Relaxed point defects in Al5C3N (P63mc)

Each is one defect in a periodic cell, named by the atoms that it adds and removes. Nearby atoms may have rearranged, and its site needn't be the most stable one. Unless it was free, the lattice is the bulk crystal's, which may come from another functional.

One Al vacancy (Al69C42N14, charge -3), relaxed in r2SCAN:
125
Lattice="-6.5787 -5.6973 0 -8.2234 2.8487 0 -1.6447 2.8487 -21.6823" pbc="T T T"
Al -11.497 -0.938 -19.976
Al -8.245 -0.945 -19.981
Al -13.148 1.917 -19.979
Al -9.871 1.9 -19.995
Al -6.598 1.912 -19.974
Al -3.293 1.883 -19.975
Al -8.217 4.731 -19.981
C -8.221 -2.854 -19.632
C -13.155 0.006 -19.631
C -9.868 -0.011 -19.575
C -6.586 0.001 -19.632
C -4.935 2.85 -19.63
C -11.524 2.856 -19.577
C -8.217 2.855 -19.576
Al -8.224 -2.846 -17.696
Al -13.162 0.001 -17.696
Al -9.87 0.003 -17.671
Al -6.58 -0.001 -17.696
Al -8.228 2.85 -17.671
Al -4.938 2.849 -17.695
Al -11.513 2.85 -17.672
N -11.529 -0.95 -16.992
N -14.808 -0.936 -16.992
N -8.218 -0.949 -16.994
N -13.168 1.896 -16.993
N -9.872 1.903 -16.972
N -6.574 1.894 -16.992
N -3.291 1.916 -16.992
Al -14.801 -0.938 -15.164
Al -11.517 -0.947 -15.164
Al -8.219 -0.946 -15.166
Al -4.938 -0.946 -15.165
Al -9.868 1.905 -15.151
Al -6.574 1.902 -15.164
Al -3.289 1.912 -15.164
C -8.223 -2.844 -14.214
C -13.158 0.002 -14.215
C -9.868 -0.001 -14.217
C -6.578 0.002 -14.215
C -3.292 0.005 -14.218
C -8.219 2.852 -14.217
C -4.934 2.852 -14.215
Al -13.157 -1.903 -13.156
Al -9.866 -1.898 -13.157
Al -6.578 -1.901 -13.156
Al -11.516 0.946 -13.159
Al -8.219 0.944 -13.158
Al -4.931 0.948 -13.158
Al -9.865 3.799 -13.159
C -13.153 -1.9 -11.267
C -9.861 -1.897 -11.267
C -6.577 -1.898 -11.267
C -11.512 0.948 -11.271
C -8.219 0.946 -11.268
C -1.637 0.947 -11.271
C -4.929 0.953 -11.27
Al -8.22 -2.852 -10.851
Al -9.868 0.005 -10.85
Al -6.571 0.003 -10.85
Al -11.507 -2.845 -10.849
Al -13.157 0.001 -10.849
Al -3.286 0.001 -10.845
Al -8.218 2.846 -10.85
Al -13.154 -1.899 -9.003
Al -9.859 -1.895 -9.004
Al -6.582 -1.896 -9.005
Al -11.516 0.945 -8.987
Al -8.219 0.942 -9.002
Al -1.634 0.947 -8.989
Al -4.931 0.957 -8.987
C -3.286 0.001 -8.759
C -11.505 -2.836 -8.732
C -8.222 -2.85 -8.723
C -13.167 -0.001 -8.732
C -9.867 0.003 -8.723
C -6.574 0.001 -8.724
C -8.213 2.84 -8.732
Al -11.487 -2.822 -6.754
Al -4.966 -2.842 -6.756
Al -3.285 0.001 -6.801
Al -8.207 2.816 -6.754
Al -8.22 -2.852 -6.736
Al -9.869 0.002 -6.736
Al -6.572 0.002 -6.737
N -13.152 -1.9 -6.16
N -1.633 0.901 -6.217
N -11.554 0.967 -6.22
N -4.892 0.976 -6.218
N -9.85 -1.889 -6.139
N -6.593 -1.894 -6.139
N -8.217 0.929 -6.138
Al -3.356 -1.881 -4.355
Al -1.632 0.882 -4.351
Al -4.881 0.99 -4.353
Al -13.154 -1.902 -4.288
Al -9.763 -1.835 -4.232
Al -6.692 -1.844 -4.232
Al -8.218 0.818 -4.231
C -8.228 -3.002 -3.531
C -10.006 0.073 -3.535
C -6.447 0.075 -3.531
C -11.486 -2.821 -3.416
C -4.971 -2.839 -3.417
C -3.287 -0.001 -3.436
C -8.203 2.812 -3.416
Al -9.811 -3.761 -2.399
Al -6.634 -3.775 -2.392
Al -11.464 -0.9 -2.391
Al -4.99 -0.908 -2.398
Al -9.878 1.835 -2.399
Al -6.568 1.837 -2.391
C -9.864 -3.798 -0.489
C -6.589 -3.804 -0.484
C -1.654 -0.953 -0.49
C -11.518 -0.937 -0.483
C -4.939 -0.94 -0.489
C -6.571 1.895 -0.483
C -8.229 -0.949 -0.35
Al -8.225 -2.793 -0.17
Al -9.824 -0.027 -0.166
Al -6.63 -0.028 -0.169
Al -11.508 -2.842 -0.127
Al -4.945 -2.844 -0.126
Al -3.292 0.002 -0.118
Al -8.224 2.84 -0.127

One Al vacancy (Al69C42N14, charge -2, atomic moments summing to 0.5 μB), loosely relaxed in r2SCAN:
125
Lattice="-6.5787 -5.6973 0 -8.2234 2.8487 0 -1.6447 2.8487 -21.6823" pbc="T T T"
Al -11.51 -0.945 -19.97
Al -8.228 -0.95 -19.973
Al -13.154 1.906 -19.981
Al -6.576 1.902 -19.957
Al -3.289 1.894 -19.976
Al -8.219 4.755 -19.962
Al -9.857 1.901 -19.869
C -8.223 -2.85 -19.628
C -13.152 0.006 -19.627
C -9.866 -0.009 -19.596
C -6.58 0.001 -19.625
C -4.929 2.849 -19.627
C -11.516 2.852 -19.601
C -8.207 2.859 -19.591
Al -8.222 -2.847 -17.687
Al -13.151 0.007 -17.686
Al -9.865 -0.002 -17.663
Al -6.574 -0.001 -17.686
Al -11.511 2.85 -17.663
Al -8.215 2.855 -17.663
Al -4.927 2.851 -17.685
N -14.799 -0.94 -17.007
N -11.514 -0.948 -17.004
N -8.219 -0.948 -17.007
N -13.157 1.903 -17.004
N -9.865 1.904 -16.993
N -6.571 1.902 -17.007
N -3.285 1.906 -17.005
Al -14.794 -0.937 -15.168
Al -11.508 -0.944 -15.166
Al -8.215 -0.944 -15.168
Al -4.928 -0.942 -15.166
Al -9.861 1.906 -15.158
Al -6.569 1.905 -15.169
Al -3.282 1.908 -15.166
C -8.216 -2.843 -14.234
C -13.152 0.005 -14.234
C -9.861 0.001 -14.234
C -6.572 0.004 -14.235
C -3.283 0.004 -14.233
C -8.214 2.853 -14.236
C -4.927 2.853 -14.234
Al -13.151 -1.901 -13.163
Al -9.862 -1.9 -13.163
Al -6.573 -1.897 -13.162
Al -11.51 0.946 -13.164
Al -8.216 0.947 -13.163
Al -4.925 0.949 -13.163
Al -9.861 3.8 -13.164
C -13.152 -1.899 -11.277
C -9.86 -1.897 -11.275
C -6.575 -1.896 -11.275
C -11.511 0.949 -11.279
C -8.218 0.948 -11.276
C -1.636 0.948 -11.279
C -4.927 0.954 -11.278
Al -8.219 -2.852 -10.859
Al -11.507 -2.845 -10.857
Al -13.156 0.002 -10.857
Al -9.868 0.005 -10.859
Al -6.57 0.005 -10.859
Al -3.285 0.001 -10.851
Al -8.218 2.848 -10.857
Al -13.155 -1.899 -9.01
Al -9.86 -1.895 -9.017
Al -6.582 -1.896 -9.017
Al -11.516 0.946 -8.994
Al -8.221 0.944 -9.016
Al -1.635 0.947 -8.997
Al -4.932 0.957 -8.995
C -3.287 0.001 -8.761
C -11.507 -2.837 -8.736
C -8.223 -2.849 -8.73
C -13.167 0 -8.737
C -9.868 0.002 -8.729
C -6.576 0.001 -8.73
C -8.215 2.841 -8.736
Al -11.491 -2.825 -6.762
Al -4.966 -2.842 -6.764
Al -3.29 0.001 -6.805
Al -8.217 2.818 -6.762
Al -8.226 -2.848 -6.75
Al -9.87 0 -6.748
Al -6.581 -0.002 -6.749
N -13.157 -1.902 -6.161
N -1.641 0.909 -6.207
N -11.552 0.965 -6.208
N -4.903 0.971 -6.21
N -9.856 -1.889 -6.131
N -6.597 -1.897 -6.134
N -8.222 0.93 -6.133
Al -4.899 0.981 -4.352
Al -13.162 -1.91 -4.297
Al -3.355 -1.886 -4.348
Al -1.641 0.896 -4.349
Al -9.772 -1.835 -4.23
Al -6.694 -1.849 -4.236
Al -8.226 0.82 -4.234
C -8.235 -2.989 -3.497
C -10.004 0.069 -3.497
C -6.466 0.065 -3.501
C -11.499 -2.828 -3.402
C -4.973 -2.847 -3.403
C -3.296 0 -3.422
C -8.213 2.817 -3.403
Al -9.828 -3.773 -2.403
Al -6.631 -3.782 -2.397
Al -11.487 -0.91 -2.395
Al -4.996 -0.916 -2.402
Al -6.577 1.839 -2.396
Al -9.887 1.852 -2.405
C -9.872 -3.8 -0.485
C -6.585 -3.797 -0.481
C -11.521 -0.948 -0.479
C -4.944 -0.946 -0.486
C -1.654 -0.949 -0.487
C -6.585 1.895 -0.48
C -8.231 -0.95 -0.296
Al -9.866 -0.005 -0.151
Al -11.518 -2.852 -0.126
Al -8.229 -2.843 -0.136
Al -4.941 -2.844 -0.122
Al -6.585 -0.002 -0.101
Al -3.297 -0.001 -0.117
Al -8.226 2.847 -0.125

One interstitial N atom (Al70C42N15, charge +3), loosely relaxed in r2SCAN:
127
Lattice="-6.5787 -5.6973 0 -8.2234 2.8487 0 -1.6447 2.8487 -21.6823" pbc="T T T"
Al -11.513 -0.951 -19.937
Al -8.225 -0.949 -19.937
Al -13.158 1.899 -19.932
Al -9.868 1.899 -19.937
Al -6.578 1.899 -19.935
Al -3.289 1.9 -19.936
Al -8.224 4.747 -19.937
C -8.222 -2.849 -19.637
C -13.157 -0.002 -19.64
C -9.868 -0.001 -19.638
C -6.579 0 -19.64
C -11.511 2.849 -19.64
C -8.222 2.847 -19.639
C -4.933 2.847 -19.637
Al -8.223 -2.849 -17.701
Al -13.158 -0.01 -17.706
Al -9.871 -0.002 -17.702
Al -6.587 0.001 -17.706
Al -8.225 2.846 -17.704
Al -4.933 2.845 -17.7
Al -11.508 2.851 -17.706
N -13.16 1.899 -17.064
N -14.805 -0.952 -17.039
N -11.514 -0.954 -17.038
N -8.23 -0.947 -17.036
N -9.869 1.899 -17.039
N -6.582 1.9 -17.039
N -3.287 1.901 -17.034
Al -4.934 -0.946 -15.255
Al -14.793 -0.962 -15.217
Al -11.51 -0.966 -15.216
Al -8.239 -0.94 -15.212
Al -9.859 1.915 -15.217
Al -6.594 1.902 -15.216
Al -3.273 1.911 -15.211
C -13.153 -0.016 -14.266
C -6.592 0.003 -14.26
C -3.278 0.007 -14.262
C -8.209 -2.834 -14.228
C -9.886 0 -14.229
C -8.222 2.847 -14.235
C -4.926 2.831 -14.229
Al -6.53 -1.883 -13.313
Al -4.941 0.896 -13.31
Al -11.556 0.971 -13.317
Al -13.141 -1.93 -13.22
Al -9.867 -1.903 -13.213
Al -8.253 0.949 -13.216
Al -9.849 3.813 -13.218
N -4.937 -0.984 -11.76
C -6.277 -1.76 -11.358
C -4.953 0.652 -11.363
C -11.785 1.115 -11.366
C -13.099 -2.031 -11.298
C -9.858 -1.898 -11.28
C -8.353 0.966 -11.292
C -1.562 1.046 -11.293
Al -8.161 -2.782 -10.833
Al -9.963 0.018 -10.828
Al -8.219 2.847 -10.836
Al -4.892 2.763 -10.829
Al -13.128 -0.21 -10.728
Al -6.746 0.092 -10.741
Al -3.133 0.109 -10.737
Al -9.86 -1.9 -9.021
Al -13.131 -1.98 -8.886
Al -6.529 -1.881 -8.868
Al -8.295 0.965 -8.905
Al -1.587 1.002 -8.899
C -8.188 -2.796 -8.754
Al -4.936 0.905 -8.842
Al -11.547 0.973 -8.834
C -11.471 -2.899 -8.747
C -13.15 -0.049 -8.71
C -9.926 -0.004 -8.75
C -6.617 0.018 -8.716
C -3.251 0.025 -8.715
C -8.219 2.845 -8.701
Al -8.218 -2.821 -6.755
Al -9.883 -0.018 -6.752
Al -11.479 -2.859 -6.75
Al -4.933 -2.877 -6.719
Al -6.6 0.008 -6.724
Al -3.262 0.015 -6.721
Al -8.219 2.844 -6.732
N -13.134 -1.92 -6.19
N -9.859 -1.902 -6.188
N -6.569 -1.898 -6.197
N -11.514 0.95 -6.204
N -8.241 0.939 -6.189
N -4.929 0.94 -6.203
N -1.632 0.971 -6.192
Al -13.147 -1.915 -4.318
Al -9.864 -1.904 -4.319
Al -6.577 -1.904 -4.321
Al -3.287 -1.905 -4.325
Al -8.233 0.942 -4.318
Al -4.932 0.944 -4.325
Al -1.638 0.957 -4.32
C -11.506 -2.856 -3.455
C -4.931 -2.853 -3.464
C -8.219 -2.847 -3.452
C -9.871 -0.003 -3.454
C -6.578 -0.001 -3.462
C -3.285 -0.002 -3.466
C -8.221 2.846 -3.459
Al -9.87 -3.795 -2.35
Al -6.574 -3.794 -2.35
Al -4.931 -0.946 -2.354
Al -1.645 -0.946 -2.352
Al -6.576 1.898 -2.351
Al -8.221 -0.95 -2.348
Al -11.509 -0.943 -2.35
C -9.87 -3.799 -0.479
C -6.58 -3.798 -0.48
C -8.225 -0.95 -0.478
C -11.514 -0.95 -0.479
C -4.935 -0.95 -0.483
C -1.646 -0.949 -0.481
C -6.581 1.898 -0.48
Al -8.224 -2.851 -0.077
Al -11.514 -2.85 -0.077
Al -4.934 -2.85 -0.076
Al -9.869 -0.001 -0.077
Al -6.579 -0.002 -0.077
Al -3.29 -0.002 -0.077
Al -8.224 2.847 -0.078

One interstitial N atom (Al70C42N15, charge -1), loosely relaxed in r2SCAN:
127
Lattice="-6.5787 -5.6973 0 -8.2234 2.8487 0 -1.6447 2.8487 -21.6823" pbc="T T T"
Al -11.509 -0.943 -19.944
Al -8.22 -0.943 -19.864
Al -13.153 1.902 -19.944
Al -9.869 1.905 -19.942
Al -6.576 1.904 -19.949
Al -3.289 1.904 -19.874
Al -8.219 4.75 -19.867
C -8.22 -2.845 -19.592
C -13.145 0.008 -19.643
C -9.872 0.01 -19.643
C -6.563 0.009 -19.644
C -11.511 2.844 -19.641
C -8.221 2.839 -19.645
C -4.941 2.86 -19.643
Al -13.126 -0.006 -17.695
Al -9.869 0.034 -17.695
Al -6.565 0.026 -17.697
Al -11.533 2.838 -17.693
Al -8.208 2.833 -17.699
Al -4.95 2.851 -17.695
Al -8.221 -2.845 -17.603
N -14.712 -0.995 -17.146
N -8.22 -0.844 -17.142
N -3.373 1.857 -17.132
N -11.491 -0.943 -17.038
N -13.166 1.889 -17.038
N -9.876 1.924 -17.04
N -6.575 1.906 -17.039
Al -14.792 -0.942 -15.296
Al -8.218 -0.943 -15.292
Al -3.277 1.908 -15.282
N -8.208 -2.843 -15.244
Al -11.484 -0.953 -15.185
Al -4.955 -0.957 -15.185
Al -9.863 1.938 -15.187
Al -6.574 1.907 -15.189
C -13.171 0.004 -14.274
C -9.854 -0.009 -14.278
C -6.59 -0.01 -14.278
C -3.276 0.018 -14.273
C -8.225 2.875 -14.281
C -4.909 2.851 -14.274
C -8.228 -2.847 -13.68
Al -13.187 -1.879 -13.216
Al -11.505 0.95 -13.213
Al -8.219 0.904 -13.217
Al -4.894 0.971 -13.215
Al -9.872 -1.906 -13.079
Al -6.576 -1.9 -13.082
Al -9.864 3.796 -13.083
C -13.16 -1.898 -11.312
C -11.506 0.949 -11.311
C -8.213 0.94 -11.313
C -4.921 0.956 -11.312
C -9.883 -1.886 -11.195
C -6.549 -1.888 -11.197
C -1.639 0.924 -11.198
Al -8.217 -2.848 -10.886
Al -13.137 -0.006 -10.877
Al -9.863 0.017 -10.877
Al -6.564 0.015 -10.884
Al -3.296 -0.009 -10.877
Al -8.209 2.834 -10.883
Al -4.946 2.85 -10.881
Al -9.866 -1.897 -9.078
Al -6.568 -1.899 -9.078
Al -1.639 0.945 -9.078
Al -13.157 -1.902 -9.041
Al -11.507 0.949 -9.035
Al -8.214 0.946 -9.041
Al -4.928 0.953 -9.041
C -11.515 -2.849 -8.745
C -8.219 -2.848 -8.74
C -13.145 -0.006 -8.743
C -9.861 0.009 -8.744
C -6.571 0.005 -8.746
C -3.293 -0.003 -8.744
C -8.215 2.843 -8.745
Al -4.927 -2.85 -6.807
Al -11.506 -2.846 -6.809
Al -8.217 -2.848 -6.815
Al -9.862 -0.001 -6.808
Al -6.57 -0.001 -6.809
Al -3.282 0.002 -6.808
Al -8.219 2.848 -6.809
N -13.151 -1.902 -6.164
N -9.863 -1.899 -6.165
N -6.567 -1.9 -6.166
N -11.505 0.949 -6.164
N -8.215 0.945 -6.166
N -4.926 0.95 -6.165
N -1.638 0.945 -6.165
Al -13.153 -1.903 -4.33
Al -9.864 -1.902 -4.33
Al -6.573 -1.904 -4.331
Al -3.284 -1.901 -4.328
Al -8.219 0.945 -4.331
Al -4.931 0.947 -4.329
Al -1.642 0.947 -4.331
C -11.509 -2.848 -3.412
C -8.219 -2.848 -3.413
C -4.93 -2.85 -3.413
C -9.863 0.001 -3.412
C -6.575 0 -3.413
C -3.285 0.001 -3.412
C -8.221 2.847 -3.416
Al -9.863 -3.792 -2.349
Al -6.575 -3.799 -2.346
Al -11.509 -0.945 -2.347
Al -8.22 -0.944 -2.348
Al -4.931 -0.945 -2.349
Al -1.636 -0.94 -2.342
Al -6.581 1.907 -2.345
C -9.866 -3.793 -0.471
C -6.578 -3.8 -0.469
C -11.512 -0.946 -0.47
C -8.222 -0.945 -0.47
C -4.933 -0.945 -0.471
C -1.639 -0.942 -0.464
C -6.583 1.907 -0.468
Al -11.517 -2.851 -0.065
Al -4.939 -2.851 -0.066
Al -8.213 -2.849 -0.065
Al -9.867 0.01 -0.065
Al -6.577 0.012 -0.066
Al -3.281 0.001 -0.066
Al -14.798 -2.844 -0.036

One interstitial N atom (Al70C42N15, charge -3), loosely relaxed in r2SCAN:
127
Lattice="-6.5787 -5.6973 0 -8.2234 2.8487 0 -1.6447 2.8487 -21.6823" pbc="T T T"
Al -8.186 -2.792 -21.669
Al -6.605 -0.068 -21.663
Al -9.871 1.903 -19.966
Al -11.565 -0.952 -19.888
Al -6.554 1.86 -19.88
Al -3.269 1.944 -19.882
Al -13.111 1.918 -19.678
Al -8.234 4.702 -19.729
C -8.204 -2.826 -19.555
C -13.19 0.007 -19.565
C -9.946 0.025 -19.638
C -8.207 2.784 -19.639
C -4.934 2.849 -19.585
C -11.464 2.899 -19.642
Al -8.282 -0.908 -19.514
C -6.575 -0.03 -19.55
Al -10.1 0.092 -17.666
Al -8.189 2.639 -17.668
Al -11.342 2.979 -17.671
Al -13.308 0.035 -17.56
Al -4.931 2.848 -17.612
Al -8.105 -2.78 -17.546
Al -6.512 -0.145 -17.545
N -8.558 -0.785 -17.2
N -12.836 2.058 -17.159
N -8.215 4.392 -17.132
N -11.634 -0.939 -17.002
N -6.53 1.792 -16.999
N -9.867 1.904 -17.018
N -3.224 1.982 -17.001
N -6.595 -1.879 -16.359
Al -5.12 -1.066 -15.381
Al -8.054 -1.038 -15.406
Al -14.805 -0.717 -15.37
Al -11.515 -0.938 -15.163
Al -9.863 1.908 -15.174
Al -6.589 1.894 -15.158
Al -3.276 1.893 -15.16
C -4.929 2.848 -14.257
C -8.25 -2.863 -14.193
C -13.142 -0.015 -14.192
C -9.886 0.007 -14.246
C -6.578 0.026 -14.19
C -3.263 0.012 -14.229
C -8.216 2.815 -14.225
Al -9.836 -1.874 -13.254
Al -13.202 -1.895 -13.248
Al -6.586 -1.893 -13.218
Al -8.235 0.906 -13.242
Al -4.918 0.902 -13.249
Al -11.538 0.979 -13.246
Al -9.826 3.8 -13.241
C -13.157 -1.904 -11.326
C -9.864 -1.895 -11.33
C -6.575 -1.9 -11.311
C -8.225 0.938 -11.316
C -4.925 0.947 -11.327
C -1.629 0.949 -11.316
C -11.513 0.956 -11.321
Al -8.224 -2.849 -10.958
Al -13.152 -0.003 -10.96
Al -9.874 0.002 -10.956
Al -6.574 0.004 -10.957
Al -3.278 0.006 -10.959
Al -8.218 2.838 -10.957
Al -4.931 2.849 -10.978
Al -13.155 -1.904 -9.132
Al -9.869 -1.899 -9.132
Al -6.576 -1.9 -9.13
Al -8.223 0.942 -9.13
Al -1.636 0.949 -9.131
Al -11.513 0.953 -9.13
Al -4.928 0.95 -9.135
C -11.511 -2.849 -8.794
C -8.224 -2.847 -8.79
C -13.156 -0.002 -8.791
C -9.871 0 -8.789
C -6.573 0.001 -8.791
C -3.285 0.004 -8.789
C -8.22 2.843 -8.787
Al -11.508 -2.849 -6.852
Al -6.574 0.001 -6.851
Al -3.286 0.002 -6.85
Al -8.222 -2.846 -6.85
Al -4.93 -2.849 -6.849
Al -9.866 0.002 -6.849
Al -8.22 2.846 -6.847
N -13.152 -1.902 -6.194
N -9.867 -1.898 -6.191
N -6.575 -1.9 -6.193
N -8.217 0.945 -6.19
N -4.929 0.947 -6.186
N -1.643 0.95 -6.189
N -11.506 0.952 -6.188
Al -13.153 -1.906 -4.352
Al -9.867 -1.904 -4.346
Al -6.577 -1.894 -4.349
Al -3.283 -1.897 -4.342
Al -8.226 0.945 -4.344
Al -4.933 0.94 -4.337
Al -1.656 0.947 -4.344
C -4.932 -2.846 -3.454
C -8.224 2.846 -3.451
C -11.514 -2.849 -3.44
C -8.232 -2.845 -3.442
C -9.864 0.005 -3.431
C -6.576 -0.005 -3.427
C -3.288 -0.001 -3.419
Al -6.577 -3.792 -2.381
Al -11.52 -0.943 -2.353
Al -9.884 -3.783 -2.324
Al -4.93 -0.972 -2.322
Al -8.224 -0.948 -2.338
Al -1.625 -0.927 -2.323
Al -6.584 1.912 -2.343
C -6.591 -3.791 -0.527
C -8.228 -0.952 -0.464
C -11.52 -0.939 -0.484
C -6.588 1.899 -0.47
C -9.906 -3.792 -0.442
C -4.923 -0.986 -0.44
C -1.625 -0.916 -0.441
Al -8.215 -2.88 -0.027
Al -11.558 -2.815 0.001
Al -9.89 0.016 -0.036
Al -6.559 0.002 -0.04
Al -3.292 -0.002 -0.042

One interstitial N atom (Al70C42N15, charge +2, atomic moments summing to 0.6 μB), loosely relaxed in r2SCAN:
127
Lattice="-6.5787 -5.6973 0 -8.2234 2.8487 0 -1.6447 2.8487 -21.6823" pbc="T T T"
Al -3.537 1.753 -20.067
Al -8.173 -0.807 -19.989
Al -8.081 4.711 -20.008
Al -11.491 -0.938 -19.918
Al -13.151 1.898 -19.917
Al -9.858 1.887 -19.908
Al -6.597 1.931 -19.923
C -1.855 2.688 -19.925
C -13.123 0.018 -19.608
C -9.838 -0.02 -19.596
C -6.538 0.038 -19.607
C -11.499 2.81 -19.607
C -8.245 2.879 -19.596
C -4.956 2.875 -19.607
N -7.77 -2.56 -18.948
Al -13.129 0.014 -17.624
Al -9.841 0.02 -17.614
Al -6.555 0.032 -17.62
Al -11.484 2.869 -17.631
Al -8.202 2.872 -17.612
Al -4.905 2.873 -17.63
Al -8.158 -2.795 -17.132
N -11.482 -0.927 -17.018
N -13.14 1.919 -17.02
N -9.85 1.926 -17.016
N -6.548 1.925 -17.017
N -3.26 1.926 -16.99
N -14.729 -0.96 -16.932
N -8.204 -0.857 -16.926
Al -11.486 -0.921 -15.16
Al -4.908 -0.929 -15.161
Al -9.851 1.92 -15.158
Al -6.553 1.921 -15.158
Al -14.714 -0.964 -15.091
Al -8.199 -0.848 -15.087
Al -3.313 1.895 -15.127
C -8.196 -2.826 -14.316
C -13.116 0.02 -14.236
C -9.855 0.034 -14.231
C -6.542 0.031 -14.233
C -3.274 0.015 -14.25
C -8.196 2.853 -14.233
C -4.916 2.871 -14.247
Al -9.858 -1.88 -13.172
Al -6.538 -1.878 -13.17
Al -4.93 0.948 -13.154
Al -11.49 0.958 -13.16
Al -9.855 3.799 -13.172
Al -13.101 -1.903 -13.148
Al -8.203 1.003 -13.143
C -13.135 -1.892 -11.276
C -9.848 -1.891 -11.295
C -6.562 -1.891 -11.294
C -11.494 0.959 -11.281
C -8.206 0.962 -11.272
C -4.917 0.957 -11.279
C -1.627 0.96 -11.295
Al -11.491 -2.842 -10.882
Al -8.206 -2.839 -10.892
Al -13.141 0.011 -10.888
Al -9.852 0.008 -10.889
Al -6.564 0.008 -10.885
Al -3.272 0.01 -10.887
Al -8.207 2.864 -10.884
Al -13.141 -1.892 -9.07
Al -9.852 -1.891 -9.06
Al -6.565 -1.893 -9.064
Al -11.498 0.957 -9.07
Al -8.21 0.958 -9.072
Al -4.919 0.955 -9.066
Al -1.63 0.958 -9.063
C -11.497 -2.841 -8.764
C -8.21 -2.841 -8.765
C -13.145 0.008 -8.767
C -9.855 0.007 -8.764
C -6.566 0.007 -8.765
C -3.274 0.009 -8.764
C -8.21 2.858 -8.764
Al -11.503 -2.846 -6.83
Al -8.213 -2.846 -6.829
Al -4.926 -2.848 -6.834
Al -9.858 0.004 -6.83
Al -6.57 0.005 -6.832
Al -3.279 0.003 -6.83
Al -8.214 2.852 -6.83
N -13.15 -1.901 -6.168
N -9.857 -1.901 -6.173
N -6.568 -1.898 -6.175
N -11.507 0.947 -6.179
N -4.925 0.95 -6.178
N -1.631 0.949 -6.167
N -8.213 0.953 -6.167
Al -9.869 -1.902 -4.351
Al -6.577 -1.907 -4.353
Al -3.304 -1.912 -4.36
Al -4.93 0.94 -4.356
Al -13.162 -1.911 -4.343
Al -8.221 0.94 -4.342
Al -1.64 0.945 -4.342
C -11.514 -2.857 -3.395
C -8.214 -2.853 -3.389
C -4.941 -2.854 -3.389
C -9.875 -0.011 -3.406
C -6.579 -0.001 -3.392
C -3.297 -0.005 -3.405
C -8.226 2.841 -3.356
Al -9.865 -3.789 -2.383
Al -6.572 -3.779 -2.363
Al -11.517 -0.952 -2.38
Al -8.219 -0.958 -2.379
Al -1.701 -0.983 -2.402
Al -4.944 -0.945 -2.376
Al -6.555 1.888 -2.374
C -9.865 -3.787 -0.485
C -11.515 -0.955 -0.483
C -8.216 -0.97 -0.479
C -1.714 -0.992 -0.505
C -4.956 -0.943 -0.475
C -6.566 -3.804 -0.428
C -6.57 1.895 -0.446
Al -8.273 2.806 -0.297
Al -8.234 -2.854 -0.091
Al -11.484 -2.827 -0.107
Al -4.893 -2.829 -0.1
Al -9.856 -0.06 -0.142
Al -6.598 -0.023 -0.098
Al -3.334 0.031 -0.144
